Relaxed crystal structures

CsPdThCl7 (Pm), relaxed in r2SCAN+rVV10:
{"group": "Pm", "cell": {"a": 7.634, "b": 6.966, "c": 6.873, "beta": 124.91}, "sites": [["Th", "1a", 0, 0, 0], ["Pd", "1a", 0.5707, 0, 0.1203], ["Cs", "1b", 0.374, 0.5, 0.6199], ["Cl", "1a", 0.2823, 0, 0.481], ["Cl", "2c", 0.8013, 0.2539, 0.6594], ["Cl", "2c", 0.3313, 0.2376, 0.0583], ["Cl", "2c", 0.7947, 0.2399, 0.1479]]}

PbThCl8 (Cm), relaxed in r2SCAN+rVV10:
{"group": "Im", "cell": {"a": 7.754, "b": 7.921, "c": 11.232, "beta": 89}, "sites": [["Th", "2a", 0, 0, 0], ["Pb", "2a", -0.0002, 0, 0.5054], ["Cl", "2a", 0.0431, 0, 0.2416], ["Cl", "2a", 0.987, 0, 0.761], ["Cl", "4b", 0.2379, 0.2441, 0.9827], ["Cl", "4b", 0.7523, 0.2345, 0.0225], ["Cl", "4b", 0.0315, 0.3731, 0.2539]]}

ThICl3 (I212121), relaxed in r2SCAN+rVV10:
{"group": "I2_12_12_1", "cell": {"a": 7.695, "b": 6.838, "c": 12.296}, "sites": [["Th", "4c", 0, 0.25, 0.9295], ["I", "4b", 0.25, 0.8983, 0], ["Cl", "4a", 0.4579, 0, 0.25], ["Cl", "8d", 0.171, 0.3864, 0.1207]]}

Th2ICl7 (C2), relaxed in r2SCAN+rVV10:
{"group": "I2", "cell": {"a": 7.519, "b": 6.698, "c": 12.267, "beta": 91.15}, "sites": [["Th", "4c", 0.7447, 0.25, 0.9285], ["I", "2a", 0, 0.8899, 0], ["Cl", "2b", 0.5, 0.5335, 0], ["Cl", "4c", 0.192, 0.0418, 0.2659], ["Cl", "4c", 0.9151, 0.3881, 0.1196], ["Cl", "4c", 0.5779, 0.0838, 0.1216]]}

Th2ICl7 (C2), relaxed in r2SCAN+rVV10:
{"group": "I2", "cell": {"a": 6.529, "b": 7.302, "c": 13.038, "beta": 96.86}, "sites": [["Th", "4c", 0.2487, 0, 0.1827], ["Cl", "2a", 0, 0.0892, 0], ["I", "2b", 0.5, 0.8687, 0], ["Cl", "4c", 0.9531, 0.2442, 0.2362], ["Cl", "4c", 0.445, 0.1695, 0.3657], ["Cl", "4c", 0.4048, 0.3369, 0.1378]]}

Th2IBrCl6 (C2), relaxed in r2SCAN+rVV10:
{"group": "I2", "cell": {"a": 7.582, "b": 6.727, "c": 12.314, "beta": 91.01}, "sites": [["Th", "4c", 0.7464, 0.25, 0.929], ["I", "2a", 0, 0.8915, 0], ["Br", "2b", 0.5, 0.5638, 0], ["Cl", "4c", 0.1971, 0.0269, 0.2597], ["Cl", "4c", 0.918, 0.3873, 0.1198], ["Cl", "4c", 0.5787, 0.0941, 0.121]]}
